Relaxed point defects in Sc5Ta2N8 (Cmcm)

Each is one defect in a periodic cell, named by the atoms that it adds and removes. Nearby atoms may have rearranged, and its site needn't be the most stable one. Unless it was free, the lattice is the bulk crystal's, which may come from another functional.

One interstitial He atom (HeN48Sc30Ta12), relaxed in r2SCAN with the lattice free:
91
Lattice="4.634 -5.191 0.0042 9.2681 0 0 18.5361 -0.0171 21.0607" pbc="T T T"
Sc 4.632 -3.777 0.629
Sc 7.726 -3.777 0.629
Sc 10.813 -3.761 0.605
N 9.264 -2.358 1.313
N 12.361 -2.358 1.313
N 6.179 -2.389 1.366
Sc 4.624 -0.97 2.03
Sc 7.734 -0.97 2.03
Sc 10.813 -0.962 2.053
N 10.813 -4.586 2.545
N 7.726 -4.689 2.709
N 13.9 -4.689 2.709
Ta 6.179 -3.366 3.516
Ta 9.281 -3.432 3.504
Ta 12.344 -3.432 3.504
N 7.779 -2.102 3.866
N 13.846 -2.102 3.866
N 10.813 -2.045 3.919
He 6.179 -0.626 4.119
Sc 9.254 -0.8 5.214
Sc 12.372 -0.8 5.214
N 9.263 -4.329 5.279
N 12.363 -4.329 5.279
N 15.447 -4.339 5.264
Sc 6.179 -0.629 5.927
N 7.751 -1.989 6.605
N 10.813 -2.016 6.577
N 13.875 -1.989 6.605
Ta 15.447 -3.425 7.061
Ta 9.232 -3.329 7.077
Ta 12.394 -3.329 7.077
N 13.911 -4.667 7.834
N 16.982 -4.667 7.834
N 20.081 -4.725 7.784
Sc 10.813 -0.932 8.439
Sc 13.872 -0.947 8.518
Sc 17.022 -0.947 8.518
N 12.353 -2.415 9.12
N 15.447 -2.405 9.15
N 18.541 -2.415 9.12
Sc 13.909 -3.793 9.895
Sc 16.985 -3.793 9.895
Sc 20.081 -3.795 9.873
N 10.813 -0.023 10.541
N 13.901 -0.02 10.54
N 16.993 -0.02 10.54
Sc 12.348 -1.445 11.2
Sc 15.447 -1.442 11.204
Sc 18.545 -1.445 11.2
N 20.081 -2.828 11.944
N 13.901 -2.825 11.951
N 16.992 -2.825 11.951
Sc 15.447 -4.287 12.627
Sc 18.538 -4.286 12.62
Sc 21.624 -4.286 12.62
N 12.359 -0.553 13.256
N 15.447 -0.551 13.257
N 18.535 -0.553 13.256
Ta 16.994 -1.855 14.007
Ta 20.081 -1.851 14.011
Ta 23.168 -1.855 14.007
N 18.535 -3.207 14.478
N 21.627 -3.207 14.478
N 24.715 -3.208 14.478
Sc 20.081 -4.441 15.774
Sc 23.172 -4.447 15.785
Sc 26.258 -4.447 15.785
N 16.989 -0.886 15.773
N 20.081 -0.885 15.77
N 23.173 -0.886 15.773
N 18.531 -3.201 17.078
N 21.631 -3.201 17.078
N 24.715 -3.201 17.083
Ta 20.081 -1.842 17.534
Ta 23.169 -1.836 17.52
Ta 26.261 -1.836 17.52
N 24.715 -0.55 18.302
N 18.535 -0.544 18.29
N 21.627 -0.544 18.29
Sc 21.628 -4.272 18.933
Sc 24.715 -4.27 18.938
Sc 27.802 -4.272 18.933
N 20.081 -2.811 19.577
N 23.172 -2.828 19.617
N 26.258 -2.828 19.617
Sc 21.627 -1.434 20.359
Sc 24.715 -1.436 20.353
Sc 27.803 -1.434 20.359
N 24.715 -5.201 21.023
N 27.8 -5.206 21.004
N 30.898 -5.206 21.004
